Relaxed structures: Mg3PAs

In Mg3PAs, one Mg atom in 18 (site 1 of 3) was replaced by Ag or Sb. All runs used one cell of 30 atoms, in which the atoms and the lattice relaxed.

Ag substituting for Mg (site 1 of 3) in Mg3PAs (Pm), 1 in 18, relaxed in PBEsol (VASP):
30
Lattice="-4.1478 4.3657 6.232 -4.1478 -4.3657 6.232 8.3009 -4.3657 6.2356" pbc="T T T"
Mg 0.073 0.049 1.001
Mg 2.078 -2.183 3.871
Mg -2.131 2.183 3.861
Mg -2.083 -2.183 3.956
As -2.087 0.038 5.449
Ag -2.079 -2.183 7.032
Mg 2.051 -2.183 6.997
Mg -2.08 2.183 6.962
Mg 4.152 -4.373 7.117
Mg -0.07 -4.313 7.2
Mg -0.07 -0.053 7.2
Mg -4.075 -0.049 7.233
P 4.147 -2.183 8.467
P -4.136 2.183 8.549
P -4.208 -2.183 8.589
P 0.067 -2.183 8.587
Mg -2.079 -2.183 10.035
Mg 2.083 -6.548 10.095
Mg 2.134 -2.183 10.114
As -2.121 -4.362 11.708
As 2.147 -4.366 11.728
As -6.235 -0.038 11.681
As -2.121 -0.003 11.708
As 2.147 0 11.728
Mg 2.112 -6.548 13.237
Mg -2.113 -2.183 13.211
Mg 0.004 -4.358 13.349
Mg 2.126 -2.183 13.257
P 0.006 -2.183 14.731
P -4.16 -2.183 14.753

Sb substituting for Mg (site 1 of 3) in Mg3PAs (Pm), 1 in 18, relaxed in PBEsol (VASP):
30
Lattice="-4.2396 4.3689 6.1545 -4.2396 -4.3689 6.1545 8.6437 -4.3689 6.2676" pbc="T T T"
Mg -0.014 -0.037 0.912
Mg -2.208 -2.184 3.831
Mg -2.39 2.184 3.792
Mg 2.148 -2.184 3.904
As -2.018 0.099 5.397
Sb -2.309 -2.184 6.919
Mg 4.359 -4.384 7.005
Mg 2.227 -2.184 7.006
Mg -2.031 2.184 6.99
Mg -4.254 0.037 7.066
Mg 0.07 -4.309 7.176
Mg 0.07 -0.06 7.176
P 4.384 -2.184 8.37
P -4.239 2.184 8.456
P -4.352 -2.184 8.593
P 0.302 -2.184 8.643
Mg -1.96 -2.184 9.984
Mg 2.228 -6.553 10.056
Mg 2.426 -2.184 10.07
As -2.072 -4.363 11.64
As -6.258 -0.099 11.551
As -2.072 -0.006 11.64
As 2.334 -4.37 11.677
As 2.334 0.001 11.677
Mg -2.085 -2.184 13.128
Mg 2.315 -6.553 13.175
Mg 0.119 -4.354 13.159
Mg 2.258 -2.184 13.186
P 0.103 -2.184 14.613
P -4.184 -2.184 14.669
